Relaxed crystal structures

TlHg2Br5 (P21/m), relaxed in r2SCAN+rVV10:
{"group": "P2_1/m", "cell": {"a": 8.365, "b": 6.151, "c": 9.987, "beta": 100.6}, "sites": [["Tl", "2e", 0.4733, 0.25, 0.7557], ["Hg", "2e", 0.0797, 0.25, 0.118], ["Hg", "2e", 0.8478, 0.25, 0.517], ["Br", "2e", 0.8026, 0.25, 0.1668], ["Br", "2e", 0.3567, 0.25, 0.0664], ["Br", "2e", 0.1464, 0.25, 0.4875], ["Br", "2e", 0.5474, 0.25, 0.4205], ["Br", "2e", 0.8749, 0.25, 0.7961]]}

CsHg2Br5 (Pmmn), relaxed in r2SCAN+rVV10:
{"group": "Pmmn", "origin": 2, "cell": {"a": 12.086, "b": 6.254, "c": 7.256}, "sites": [["Cs", "2b", 0.25, 0.75, 0.0721], ["Hg", "4f", 0.085, 0.25, 0.6167], ["Br", "2a", 0.25, 0.25, 0.3742], ["Br", "4f", 0.0874, 0.25, 0.9613], ["Br", "4f", 0.9042, 0.25, 0.4166]]}
